Relaxed surfaces of LaSI (Pbca)

Miller indices refer to the conventional cell with roughly a = 14.6 Å, b = 7.4 Å, c = 7.2 Å. A slab's termination, or an adsorbate's site, needn't be the most stable one. Unless it was free, the lattice is the bulk crystal's, which may come from another functional.

A (100) slab (8 I, 8 La and 8 S atoms), relaxed in r2SCAN:
24
Lattice="7.1356 0 0 0 7.4014 0 0 0 28.912" pbc="T T F"
I 1.004 4.544 7.696
I 4.572 6.558 7.696
La 5.474 4.02 9.584
La 1.906 7.082 9.584
S 0.053 1.785 10.391
S 3.62 1.916 10.391
S 3.613 5.493 11.194
S 0.045 5.609 11.194
La 5.353 0.263 12.005
La 1.785 3.438 12.005
I 2.343 0.697 13.717
I 5.911 3.004 13.717
I 2.343 4.397 15.195
I 5.911 6.705 15.195
La 5.353 3.964 16.907
La 1.785 7.138 16.907
S 3.613 1.792 17.718
S 0.045 1.909 17.718
S 0.053 5.486 18.521
S 3.62 5.617 18.521
La 5.474 0.319 19.328
La 1.906 3.382 19.328
I 1.004 0.843 21.216
I 4.572 2.858 21.216
